Relaxed structures from a DFT study of Fe on Al's site in YAl3N4 (Cm)

They can include metastable forms and reference structures, such as a clean host or a free molecule. Learned potentials proposed many of the starting structures, and made any amorphous part.

A periodic cell (Al26FeN36Y9, charge +3, net moment 2 μB), relaxed in DD-RSH-CAM:
72
Lattice="0 -9.8123 0 9.1326 0 5.0285 -8.6343 -4.9061 5.0669" pbc="T T T"
Y 0.016 -9.798 0.077
N 0.156 -4.894 1.301
N 0.216 -8.154 1.459
N 0.216 -1.63 1.459
Al 1.998 -8.161 1.994
Al 1.998 -1.625 1.994
Al 1.863 -4.893 2.069
Al -1.371 -8.109 2.448
Al -1.351 -4.894 2.411
Al -1.372 -1.678 2.447
N -1.376 -9.8 3.371
N -1.223 -6.501 3.435
N 4.721 -4.894 3.433
N -1.223 -3.287 3.434
N 4.665 -8.161 3.474
N 4.665 -1.629 3.472
N 1.194 -8.132 3.813
N 1.196 -1.652 3.813
N -4.788 -9.798 3.888
N 1.321 -4.892 3.94
N -4.597 -6.502 3.96
N -4.596 -3.283 3.96
Fe 0.233 -9.798 4.403
Al -5.5 -4.893 4.439
Al 6.334 -4.893 4.44
Al 6.311 -8.16 4.457
Al 0.354 -6.438 4.463
Al 0.355 -3.346 4.461
Al 6.311 -1.626 4.456
Al -5.492 -11.548 4.562
Al -5.493 -8.05 4.562
Y 3.126 -11.437 5.032
Y -2.854 -9.8 5.036
Y 3.122 -8.164 5.032
Y -8.622 -11.451 5.059
Y -8.622 -8.147 5.061
Y -2.693 -6.496 5.066
Y 3.254 -4.894 5.056
Y -2.692 -3.292 5.066
N -0.261 -9.798 6.345
N 3.479 -9.801 6.311
N -2.606 -11.434 6.363
N -2.606 -8.166 6.362
N 3.359 -6.562 6.373
N -2.531 -4.894 6.448
N 3.359 -3.228 6.374
N -5.769 -11.435 6.524
N -5.769 -8.164 6.524
N 6.075 -8.139 6.479
N 0.118 -6.541 6.491
N -5.758 -4.893 6.499
N 6.021 -4.893 6.473
N 0.118 -3.244 6.492
N 6.074 -1.648 6.479
Al 5.206 -9.8 7.019
Al -0.932 -11.496 7.139
Al -0.932 -8.101 7.139
Al 5.071 -6.526 7.11
Al 5.071 -3.261 7.11
Al -0.833 -4.893 7.177
Al -4.022 -11.432 7.542
Al -4.022 -8.17 7.542
Al 1.898 -6.532 7.509
Al -3.999 -4.895 7.548
Al 1.897 -3.258 7.508
Al 2.65 -9.801 7.917
N 2.061 -11.463 8.539
N 2.06 -8.14 8.54
N 1.974 -4.895 8.514
N -1.415 -11.448 8.995
N -1.415 -8.148 8.995
N -1.396 -14.705 9.051

A periodic cell (Al26FeN36Y9, charge +2, net moment 3 μB), relaxed in DD-RSH-CAM:
72
Lattice="0 -9.8123 0 9.1326 0 5.0285 -8.6343 -4.9061 5.0669" pbc="T T T"
Y 0.015 -9.818 0.03
N 0.158 -8.145 1.3
N 0.154 -4.88 1.288
N 0.215 -1.637 1.446
Al 1.982 -1.617 1.997
Al 1.857 -8.152 2.057
Al 1.848 -4.891 2.068
Al -1.34 -8.106 2.388
Al -1.333 -4.899 2.406
Al -1.351 -1.668 2.445
N -1.36 -9.782 3.341
N 4.703 -8.156 3.438
N -1.194 -6.512 3.41
N 4.709 -4.893 3.422
N -1.226 -3.286 3.433
N 4.659 -1.622 3.468
N 1.187 -1.651 3.818
N -4.775 -9.793 3.904
N 1.283 -8.135 3.913
N 1.309 -4.891 3.939
N -4.582 -6.494 3.973
N -4.599 -3.279 3.956
Fe 0.271 -9.737 4.394
Al 6.325 -8.154 4.434
Al 0.406 -6.512 4.438
Al 6.32 -4.89 4.429
Al -5.505 -4.886 4.456
Al 0.351 -3.348 4.46
Al 6.304 -1.621 4.45
Al -5.496 -11.551 4.585
Al -5.482 -8.043 4.574
Y 3.112 -11.422 5.025
Y -2.821 -9.787 5.008
Y 3.202 -8.156 5.037
Y -2.657 -6.505 5.043
Y 3.237 -4.901 5.043
Y -2.694 -3.282 5.054
N -2.628 -11.424 6.339
N -0.285 -9.788 6.347
N 3.5 -9.818 6.322
N -2.617 -8.159 6.357
N 3.364 -6.536 6.385
N -2.547 -4.899 6.424
N 3.364 -3.226 6.354
N -5.807 -11.438 6.536
N -5.777 -8.158 6.527
N 6.058 -8.131 6.463
N 0.102 -6.535 6.509
N -5.79 -4.88 6.507
N 6.025 -4.887 6.47
N 0.109 -3.243 6.491
N 6.087 -1.646 6.479
Al 5.222 -9.8 7.014
Al -0.951 -11.486 7.115
Al -0.941 -8.096 7.137
Al 5.072 -6.515 7.112
Al 5.072 -3.254 7.102
Al -0.848 -4.9 7.162
Al -4.05 -11.435 7.521
Al -4.036 -8.163 7.531
Al 1.895 -6.53 7.497
Al -4.024 -4.885 7.526
Al 1.911 -3.258 7.502
Al 2.673 -9.798 7.919
N 2.087 -11.461 8.519
N 2.076 -8.136 8.541
N 1.994 -4.892 8.493
N -1.412 -14.707 9.029
N -1.428 -11.433 8.966
N -1.428 -8.146 8.992
Y 0.507 -11.424 10.032
Y 0.507 -8.138 10.08

A periodic cell (Al26FeN36Y9, charge +1, net moment 4 μB), relaxed in DD-RSH-CAM:
72
Lattice="0 -9.8123 0 9.1326 0 5.0285 -8.6343 -4.9061 5.0669" pbc="T T T"
Y 0.011 -0.003 0.005
N 0.131 -4.908 1.329
N 0.139 -8.169 1.354
N 0.141 -1.646 1.352
Al 1.866 -8.161 2.076
Al 1.836 -4.906 2.081
Al 1.867 -1.649 2.076
Al -1.375 -8.08 2.38
Al -1.373 -1.734 2.379
Al -1.34 -4.907 2.45
N -1.161 -9.813 3.296
N 4.722 -8.167 3.409
N 4.713 -4.908 3.441
N 4.724 -1.648 3.412
N -1.227 -6.54 3.452
N -1.225 -3.275 3.45
N 1.312 -8.134 3.947
N 1.313 -1.676 3.948
N -4.564 -9.81 3.976
N -4.629 -6.533 3.975
N 1.274 -4.904 3.951
N -4.628 -3.277 3.976
Al 6.327 -8.173 4.429
Al 6.331 -1.638 4.429
Al -5.493 -11.443 4.479
Fe 0.489 -9.812 4.534
Al -5.496 -8.18 4.48
Al 0.394 -6.523 4.474
Al -5.529 -4.905 4.479
Al 6.325 -4.906 4.459
Al 0.393 -3.287 4.475
Y -8.601 -11.446 5.047
Y -2.606 -9.813 5.017
Y 3.25 -8.162 5.037
Y 3.205 -4.908 5.031
Y 3.249 -1.652 5.037
Y -2.713 -13.087 5.07
Y -2.715 -6.537 5.072
N -2.566 -11.409 6.376
N 3.351 -9.814 6.361
N -2.569 -8.218 6.376
N 3.351 -6.534 6.384
N -2.565 -4.907 6.405
N 3.353 -3.281 6.384
N -5.82 -11.438 6.518
N -5.82 -8.186 6.519
N 6.008 -8.164 6.5
N 0.093 -6.545 6.516
N -5.834 -4.905 6.533
N 6.027 -4.906 6.506
N 0.095 -3.268 6.518
N 6.011 -1.648 6.499
N 0.099 -9.813 6.567
Al 5.048 -9.813 7.115
Al 5.044 -6.52 7.136
Al -0.86 -4.906 7.146
Al 5.045 -3.29 7.136
Al -0.868 -11.452 7.157
Al -0.868 -8.173 7.154
Al -4.044 -11.429 7.499
Al 1.908 -9.815 7.509
Al -4.045 -8.198 7.501
Al 1.884 -6.544 7.502
Al -4.045 -4.909 7.511
Al 1.886 -3.271 7.502
N 2.032 -11.443 8.486
N 2.03 -8.184 8.485
N 1.988 -4.907 8.493
N -1.412 -11.448 9.016
N -1.412 -8.175 9.015
N -1.414 -4.903 9.018
Y 0.531 -8.18 10.074

A periodic cell (Al26FeN36Y9, net moment 5 μB), relaxed in DD-RSH-CAM:
72
Lattice="0 -9.8123 0 9.1326 0 5.0285 -8.6343 -4.9061 5.0669" pbc="T T T"
N 0.151 -8.174 1.335
N 0.149 -4.907 1.332
N 0.151 -1.64 1.335
Al 1.864 -8.162 2.068
Al 1.853 -4.905 2.075
Al 1.864 -1.649 2.068
Al -1.337 -8.171 2.436
Al -1.325 -4.909 2.447
Al -1.337 -1.647 2.436
N -1.252 -9.815 3.405
N 4.718 -8.18 3.424
N -1.208 -6.544 3.437
N 4.713 -4.908 3.428
N -1.208 -3.273 3.437
N 4.718 -1.636 3.424
N 1.329 -8.122 3.932
N 1.291 -4.904 3.947
N 1.329 -1.686 3.932
N -4.631 -9.81 3.963
N -4.621 -6.539 3.967
N -4.621 -3.27 3.967
Al 6.326 -8.176 4.45
Al 6.326 -1.634 4.449
Al -5.516 -11.448 4.474
Fe 0.417 -9.81 4.476
Al -5.516 -8.173 4.474
Al 0.407 -6.527 4.456
Al -5.512 -4.905 4.473
Al 6.323 -4.905 4.453
Al 0.406 -3.283 4.456
Y -2.713 -9.814 5.049
Y 3.236 -8.171 5.042
Y 3.213 -4.908 5.034
Y 3.236 -1.643 5.042
Y -2.694 -6.54 5.052
Y -8.618 -4.907 5.066
Y -2.694 -3.275 5.052
N -2.562 -11.447 6.389
N 3.349 -9.813 6.376
N -2.562 -8.181 6.389
N 3.359 -6.536 6.379
N -2.559 -4.907 6.39
N 3.359 -3.28 6.379
N -5.807 -11.441 6.515
N -5.807 -8.182 6.515
N 6.016 -8.172 6.491
N 0.105 -6.542 6.514
N -5.815 -4.906 6.522
N 6.03 -4.905 6.5
N 0.105 -3.269 6.514
N 6.016 -1.64 6.489
N 0.098 -9.812 6.602
Al 5.059 -9.812 7.122
Al 5.061 -6.536 7.123
Al -0.859 -4.905 7.14
Al 5.061 -3.276 7.123
Al -0.867 -11.446 7.153
Al -0.867 -8.177 7.153
Al -4.034 -11.449 7.506
Al 1.889 -9.815 7.513
Al -4.034 -8.18 7.506
Al 1.889 -6.543 7.496
Al -4.033 -4.908 7.504
Al 1.889 -3.274 7.496
N 2.01 -11.456 8.489
N 2.009 -8.173 8.489
N 2.007 -4.908 8.486
N -1.425 -11.45 9.017
N -1.424 -8.171 9.018
N -1.414 -4.904 9.013
Y 0.508 -11.448 10.087
Y 0.508 -8.179 10.087

A periodic cell (Al26FeN36Y9, charge -3, net moment 2 μB), relaxed in DD-RSH-CAM:
72
Lattice="0 -9.8123 0 9.1326 0 5.0285 -8.6343 -4.9061 5.0669" pbc="T T T"
Y -0.021 -9.807 0.053
N 0.16 -8.134 1.337
N 0.125 -4.881 1.266
N 0.138 -1.684 1.311
Al 1.821 -4.894 2.044
Al 1.883 -8.13 2.088
Al 1.826 -1.671 2.118
Al -3.756 -9.824 2.207
Al -1.424 -8.12 2.322
Al -1.436 -1.703 2.298
Al -1.358 -4.877 2.391
N -1.865 -9.826 2.86
N -1.246 -6.496 3.335
N 4.705 -8.187 3.38
N -1.256 -3.258 3.408
N 4.656 -1.64 3.427
N 4.673 -4.936 3.453
N 1.492 -7.948 3.884
N 1.203 -4.899 3.893
N 1.359 -1.778 3.918
N -4.571 -6.529 3.987
N -4.614 -3.288 3.957
N 7.186 -0.01 3.971
N -4.507 -9.807 4.132
Al 6.293 -8.154 4.432
Al 0.378 -6.574 4.351
Al 0.393 -3.255 4.378
Al 6.267 -1.677 4.441
Al -5.444 -11.417 4.504
Al -5.436 -8.2 4.522
Al -5.507 -4.919 4.505
Al 6.29 -4.91 4.46
Fe 0.704 -9.54 4.928
Y -2.428 -9.806 4.997
Y 3.106 -4.928 4.991
Y -2.702 -3.295 5.05
Y 3.202 -11.372 5.115
Y 3.33 -8.239 5.149
Y -2.619 -6.616 5.051
N -2.545 -11.457 6.375
N -2.631 -8.223 6.438
N 5.973 -8.015 6.353
N 3.324 -6.497 6.4
N -2.566 -4.951 6.384
N 3.297 -3.317 6.358
N 5.984 -1.818 6.356
N -5.806 -11.429 6.492
N -5.827 -8.187 6.528
N -5.828 -4.907 6.514
N 6 -4.898 6.478
N 3.636 -9.838 6.574
N 0.087 -6.536 6.606
N 0.086 -3.286 6.584
N 0.106 -9.842 6.854
Al 5.041 -6.5 7.104
Al 5.011 -3.306 7.074
Al -0.871 -11.466 7.193
Al -0.901 -8.198 7.15
Al -0.876 -4.92 7.177
Al -4.045 -11.443 7.479
Al 2.029 -9.81 7.523
Al -4.096 -8.2 7.516
Al 1.881 -6.54 7.526
Al -4.063 -4.929 7.494
Al 1.887 -3.287 7.525
N 2.087 -11.466 8.513
N 2.104 -8.167 8.515
N 1.995 -4.913 8.547
N -1.437 -11.452 9.024
N -1.46 -8.187 9.013
Y 0.528 -11.441 10.04
Y 0.511 -8.17 9.998

A periodic cell (Al26FeN36Y9, charge +3, net moment 2 μB), relaxed in HSE06:
72
Lattice="0 -9.8123 0 9.1326 0 5.0285 -8.6343 -4.9061 5.0669" pbc="T T T"
Y 0.006 -9.797 0.072
N 0.157 -4.894 1.304
N 0.215 -8.143 1.434
N 0.215 -1.64 1.432
Al 1.987 -8.167 1.998
Al 1.986 -1.619 1.998
Al 1.866 -4.893 2.072
Al -1.349 -8.094 2.443
Al -1.356 -4.894 2.407
Al -1.349 -1.693 2.442
N -1.316 -9.8 3.367
N -1.225 -6.496 3.437
N 4.719 -4.895 3.435
N -1.225 -3.291 3.436
N 4.651 -8.157 3.483
N 4.652 -1.633 3.481
N 1.158 -8.166 3.82
N 1.159 -1.618 3.82
N -4.763 -9.799 3.895
N 1.326 -4.892 3.945
N 7.227 -9.799 3.984
N -4.599 -6.501 3.962
N -4.598 -3.284 3.962
Fe 0.233 -9.798 4.418
Al -5.506 -4.893 4.447
Al 6.335 -4.892 4.441
Al 6.309 -8.159 4.462
Al 0.351 -6.443 4.469
Al 0.351 -3.341 4.467
Al 6.309 -1.628 4.462
Al -5.483 -11.544 4.57
Al -5.484 -8.055 4.57
Y 3.098 -11.425 5.032
Y -2.809 -9.8 5.032
Y 3.095 -8.174 5.033
Y -2.698 -6.49 5.068
Y 3.261 -4.894 5.063
Y -2.696 -3.297 5.068
N -0.274 -9.799 6.287
N 3.494 -9.8 6.31
N -2.612 -11.436 6.363
N -2.611 -8.164 6.363
N 3.363 -6.57 6.373
N 3.363 -3.219 6.373
N -5.774 -11.436 6.532
N -5.775 -8.163 6.531
N 6.091 -8.142 6.491
N 0.123 -6.54 6.493
N -5.76 -4.893 6.5
N -2.537 -4.894 6.456
N 6.02 -4.893 6.468
N 0.124 -3.245 6.493
N 6.09 -1.645 6.491
Al 5.211 -9.8 7.02
Al -0.924 -11.497 7.126
Al -0.924 -8.101 7.127
Al 5.076 -6.53 7.115
Al 5.076 -3.256 7.115
Al -0.832 -4.893 7.18
Al -4.032 -11.431 7.546
Al -4.032 -8.171 7.545
Al 1.897 -6.532 7.509
Al 1.897 -3.258 7.509
Al -4.012 -4.895 7.558
Al 2.654 -9.8 7.913
N 2.068 -11.46 8.534
N 2.067 -8.143 8.535
N 1.971 -4.895 8.51
N -1.416 -11.446 8.986
N -1.416 -8.151 8.987
Y 0.512 -11.444 10.075
Y 0.511 -8.155 10.077

A periodic cell (Al26FeN36Y9, charge +2, net moment 3 μB), relaxed in HSE06:
72
Lattice="0 -9.8123 0 9.1326 0 5.0285 -8.6343 -4.9061 5.0669" pbc="T T T"
Y 0.007 -9.819 0.033
N 0.163 -8.141 1.291
N 0.152 -4.88 1.293
N 0.219 -1.643 1.443
Al 1.986 -1.614 2.002
Al 1.859 -8.159 2.053
Al 1.852 -4.893 2.068
Al -1.324 -8.102 2.394
Al -1.343 -4.898 2.405
Al -1.343 -1.673 2.448
N -1.326 -9.78 3.343
N 4.694 -8.153 3.446
N -1.199 -6.508 3.412
N 4.708 -4.894 3.423
N -1.232 -3.288 3.434
N 4.643 -1.624 3.472
N 1.164 -1.635 3.813
N -4.762 -9.792 3.904
N 1.258 -8.147 3.91
N 1.315 -4.892 3.94
N -4.585 -6.495 3.971
N -4.601 -3.279 3.956
Fe 0.266 -9.754 4.415
Al 6.324 -8.153 4.443
Al 0.398 -6.508 4.446
Al 6.323 -4.889 4.431
Al -5.506 -4.887 4.46
Al 0.349 -3.345 4.459
Al 6.297 -1.621 4.454
Al -5.492 -11.545 4.586
Al -5.479 -8.048 4.576
Y 3.09 -11.418 5.027
Y -2.798 -9.785 5.01
Y 3.179 -8.168 5.033
Y -2.662 -6.493 5.044
Y 3.243 -4.89 5.048
Y -2.699 -3.293 5.057
N -2.628 -11.425 6.339
N -0.283 -9.79 6.306
N 3.511 -9.818 6.32
N -2.62 -8.155 6.358
N 3.365 -6.543 6.381
N -2.549 -4.898 6.433
N 3.366 -3.218 6.356
N -5.807 -11.439 6.539
N -5.778 -8.159 6.528
N 6.074 -8.13 6.471
N 0.108 -6.535 6.506
N -5.789 -4.88 6.504
N 6.023 -4.888 6.464
N 0.115 -3.24 6.488
N 6.098 -1.645 6.484
Al 5.228 -9.797 7.016
Al -0.94 -11.481 7.107
Al -0.932 -8.102 7.126
Al 5.078 -6.52 7.112
Al 5.078 -3.252 7.104
Al -0.843 -4.899 7.163
Al -4.053 -11.433 7.523
Al -4.043 -8.166 7.534
Al 1.892 -6.53 7.495
Al -4.031 -4.884 7.533
Al 1.907 -3.259 7.501
Al 2.668 -9.796 7.911
N 2.087 -11.459 8.513
N 2.073 -8.138 8.537
N 1.988 -4.893 8.493
N -1.416 -14.708 9.028
N -1.428 -11.431 8.962
N -1.427 -8.146 8.987
Y 0.509 -11.418 10.027
Y 0.507 -8.144 10.08

A periodic cell (Al26FeN36Y9, charge -1, net moment 4 μB), relaxed in HSE06:
72
Lattice="0 -9.8123 0 9.1326 0 5.0285 -8.6343 -4.9061 5.0669" pbc="T T T"
Y 0.014 -9.813 0.018
N 0.158 -8.146 1.315
N 0.147 -4.907 1.322
N 0.158 -1.667 1.316
Al 1.862 -8.14 2.08
Al 1.855 -4.906 2.067
Al 1.861 -1.67 2.081
Al -1.351 -8.166 2.4
Al -1.335 -4.908 2.439
Al -1.351 -1.648 2.401
N -1.321 -9.813 3.273
N 4.698 -8.181 3.421
N -1.23 -6.542 3.424
N 4.702 -4.907 3.437
N -1.229 -3.273 3.423
N 4.699 -1.634 3.42
N 1.347 -8.048 3.912
N 1.268 -4.904 3.933
N 1.347 -1.759 3.914
N -4.577 -9.811 3.988
N 7.187 -6.551 3.968
N -4.609 -6.533 3.971
N -4.609 -3.278 3.971
N 7.188 -3.26 3.969
Fe 0.431 -9.811 4.44
Al 0.401 -6.527 4.434
Al 0.401 -3.282 4.435
Al -5.484 -11.443 4.49
Al -5.486 -8.181 4.49
Al 6.306 -8.178 4.458
Al -5.512 -4.906 4.488
Al 6.31 -4.906 4.469
Al 6.307 -1.633 4.457
Y -2.603 -9.816 5.028
Y 3.213 -8.176 5.05
Y 3.184 -4.909 5.02
Y -2.688 -6.54 5.059
Y -2.688 -3.272 5.057
Y 3.215 -1.64 5.05
N -2.555 -11.446 6.396
N 3.367 -9.814 6.408
N -2.555 -8.182 6.395
N 3.354 -6.528 6.378
N -2.562 -4.906 6.4
N 3.354 -3.289 6.378
N -5.795 -11.433 6.505
N -5.795 -8.191 6.506
N 6.001 -8.156 6.467
N 0.104 -6.541 6.532
N -5.824 -4.906 6.52
N 6.025 -4.906 6.498
N 0.104 -3.271 6.533
N 6.001 -1.656 6.465
N 0.108 -9.812 6.738
Al 5.092 -9.812 7.141
Al 5.058 -6.533 7.121
Al 5.059 -3.279 7.12
Al -0.86 -11.432 7.173
Al -0.86 -8.192 7.173
Al -0.856 -4.906 7.153
Al -4.037 -11.443 7.504
Al 1.889 -9.814 7.526
Al -4.037 -8.184 7.503
Al 1.886 -6.542 7.502
Al -4.055 -4.907 7.5
Al 1.887 -3.274 7.502
N 2.046 -11.464 8.503
N 2.044 -8.165 8.503
N 2.003 -4.908 8.497
N -1.42 -4.905 9.025
Y 0.509 -11.438 10.061
Y 0.509 -8.188 10.062

A periodic cell (Al26FeN36Y9, charge +2, net moment 3 μB), relaxed in DD-RSH-CAM:
72
Lattice="0 -9.8123 0 9.1326 0 5.0285 -8.6343 -4.9061 5.0669" pbc="T T T"
Y 0.007 -9.796 0.008
N 0.15 -8.132 1.323
N 0.138 -4.891 1.289
N 0.15 -1.648 1.322
Al 1.855 -8.156 2.074
Al 1.826 -4.889 2.077
Al 1.855 -1.621 2.073
Al -1.352 -8.036 2.356
Al -1.332 -4.89 2.417
Al -1.352 -1.744 2.354
N -1.219 -9.796 3.228
N 4.701 -8.149 3.422
N -1.214 -6.508 3.429
N 4.701 -4.89 3.433
N -1.212 -3.272 3.428
N 4.702 -1.631 3.421
N -4.724 -9.795 3.92
N 1.281 -8.129 3.937
N 1.286 -4.888 3.945
N 1.28 -1.648 3.936
N -4.595 -6.488 3.984
N -4.594 -3.29 3.985
Fe 0.397 -9.795 4.44
Al 6.319 -8.155 4.417
Al 6.307 -4.888 4.442
Al 6.319 -1.621 4.416
Al 0.391 -6.501 4.457
Al -5.522 -4.889 4.484
Al 0.392 -3.276 4.457
Al -5.476 -11.551 4.606
Al -5.476 -8.04 4.605
Y -2.725 -9.796 4.945
Y 3.209 -8.151 5.034
Y 3.212 -4.891 5.04
Y 3.212 -1.631 5.033
Y -2.683 -6.494 5.055
Y -2.681 -3.287 5.055
N -2.642 -11.389 6.319
N -0.31 -9.795 6.346
N 3.496 -9.798 6.329
N -2.643 -8.205 6.318
N 3.361 -6.531 6.38
N -2.559 -4.89 6.423
N 3.361 -3.251 6.38
N -5.82 -11.437 6.548
N -5.82 -8.153 6.547
N 6.058 -8.125 6.481
N 0.084 -6.54 6.519
N -5.838 -4.888 6.53
N 6.026 -4.889 6.485
N 0.084 -3.237 6.519
N 6.057 -1.653 6.48
Al 5.206 -9.795 6.997
Al -0.965 -11.487 7.129
Al -0.965 -8.102 7.128
Al 5.056 -6.504 7.126
Al 5.056 -3.275 7.126
Al -0.856 -4.889 7.159
Al -4.064 -11.417 7.514
Al -4.063 -8.176 7.513
Al 1.903 -6.531 7.503
Al -4.051 -4.89 7.512
Al 1.903 -3.251 7.503
Al 2.7 -9.797 7.931
N 2.11 -11.455 8.533
N 2.109 -8.14 8.532
N 1.994 -4.891 8.487
N -1.418 -14.699 9.023
N -1.435 -11.429 8.978
N -1.435 -8.158 8.978
Y 0.518 -11.422 10.026
Y 0.518 -8.17 10.026

A periodic cell (Al26FeN36Y9, charge -1, net moment 4 μB), relaxed in DD-RSH-CAM:
72
Lattice="0 -9.8123 0 9.1326 0 5.0285 -8.6343 -4.9061 5.0669" pbc="T T T"
Y 0.019 -9.813 0.017
N 0.155 -8.151 1.321
N 0.147 -4.908 1.319
N 0.155 -1.663 1.321
Al 1.863 -8.134 2.079
Al 1.853 -4.906 2.064
Al 1.863 -1.676 2.08
Al -1.359 -8.171 2.4
Al -1.331 -4.908 2.438
Al -1.359 -1.644 2.4
N -1.353 -9.813 3.277
N 4.709 -8.181 3.417
N -1.226 -6.543 3.422
N 4.706 -4.907 3.438
N -1.226 -3.272 3.421
N 4.709 -1.634 3.416
N 1.376 -8.023 3.908
N 1.267 -4.904 3.928
N 1.376 -1.784 3.909
N -4.595 -9.811 3.982
N 7.187 -6.551 3.973
N -4.606 -6.534 3.972
N -4.605 -3.277 3.971
N 7.188 -3.259 3.974
Fe 0.43 -9.811 4.449
Al 0.407 -6.525 4.42
Al 0.407 -3.284 4.421
Al -5.49 -11.445 4.486
Al -5.491 -8.178 4.486
Al 6.308 -8.178 4.455
Al -5.509 -4.905 4.484
Al 6.31 -4.905 4.468
Al 6.309 -1.633 4.454
Y -2.636 -9.815 5.027
Y 3.228 -8.176 5.048
Y 3.179 -4.909 5.018
Y 3.229 -1.64 5.048
Y -2.682 -6.545 5.058
Y -2.682 -3.268 5.057
N -2.553 -11.443 6.394
N 3.355 -9.814 6.404
N -2.553 -8.184 6.393
N 3.353 -6.525 6.378
N -2.56 -4.907 6.395
N 3.353 -3.293 6.378
N -5.794 -11.431 6.503
N -5.794 -8.193 6.503
N 5.992 -8.156 6.465
N 0.103 -6.541 6.539
N -5.821 -4.906 6.52
N 6.024 -4.906 6.5
N 0.103 -3.271 6.539
N 5.992 -1.656 6.464
N 0.101 -9.812 6.766
Al 5.08 -9.812 7.139
Al 5.053 -6.531 7.12
Al 5.053 -3.282 7.12
Al -0.865 -11.432 7.181
Al -0.865 -8.192 7.181
Al -0.857 -4.906 7.153
Al -4.031 -11.444 7.504
Al 1.887 -9.815 7.534
Al -4.03 -8.184 7.503
Al 1.89 -6.541 7.504
Al -4.048 -4.907 7.498
Al 1.89 -3.275 7.504
N 2.043 -11.467 8.507
N 2.042 -8.162 8.507
N 2.008 -4.908 8.499
N -1.417 -4.905 9.026
Y 0.508 -11.442 10.065
Y 0.508 -8.185 10.066

A periodic cell (Al26FeN36Y9, charge -2, net moment 3 μB), relaxed in DD-RSH-CAM:
72
Lattice="0 -9.8123 0 9.1326 0 5.0285 -8.6343 -4.9061 5.0669" pbc="T T T"
Y -0.015 -9.808 0.075
N 0.13 -4.888 1.285
N 0.158 -8.137 1.368
N 0.14 -1.676 1.354
Al 1.887 -8.131 2.105
Al 1.825 -4.894 2.057
Al 1.841 -1.65 2.134
Al -1.44 -8.124 2.324
Al -1.462 -1.698 2.297
Al -1.338 -4.886 2.422
N -1.898 -9.824 2.841
N 4.726 -8.177 3.361
N -1.241 -6.522 3.367
N -1.244 -3.242 3.416
N 4.69 -1.635 3.39
N 4.689 -4.922 3.456
N 1.499 -7.992 3.927
N 1.203 -4.894 3.91
N -4.583 -6.527 3.984
N -4.608 -3.29 3.966
N 1.39 -1.712 3.978
N -4.559 -9.806 4.054
Al 6.31 -8.155 4.411
Al 0.385 -6.585 4.401
Al 0.402 -3.236 4.417
Al 6.294 -1.673 4.407
Al -5.454 -11.431 4.508
Al -5.454 -8.187 4.517
Al -5.512 -4.915 4.505
Al 6.307 -4.905 4.462
Fe 0.615 -9.649 4.846
Y -2.477 -9.798 4.974
Y 3.113 -4.936 4.992
Y 3.36 -8.189 5.113
Y -2.64 -6.593 5.058
Y -2.692 -3.28 5.056
Y 3.303 -1.646 5.109
N 5.925 -8.034 6.335
N 5.922 -1.799 6.332
N -2.53 -11.429 6.369
N -2.607 -8.223 6.417
N 3.324 -6.496 6.405
N -2.55 -4.932 6.379
N 3.305 -3.35 6.383
N -5.798 -11.421 6.507
N 3.463 -9.834 6.47
N -5.828 -8.181 6.536
N -5.828 -4.903 6.521
N 6.021 -4.902 6.492
N 0.101 -6.539 6.565
N 0.096 -3.277 6.56
N 0.158 -9.844 6.833
Al -0.875 -8.207 7.132
Al 5.038 -6.492 7.109
Al 5.018 -3.329 7.092
Al -0.854 -11.453 7.19
Al 5.319 -9.82 7.206
Al -0.858 -4.916 7.163
Al -4.028 -11.427 7.474
Al -4.075 -8.201 7.5
Al 1.879 -6.538 7.529
Al -4.05 -4.917 7.478
Al 1.88 -3.295 7.532
Al 1.993 -9.826 7.586
N 2.076 -11.484 8.534
N 2.083 -8.163 8.527
N 1.983 -4.917 8.553
N -1.423 -11.449 9.022
N -1.433 -8.186 8.999
N -1.427 -4.914 9.028
Y 0.515 -8.164 10.036
Y 0.525 -11.449 10.068
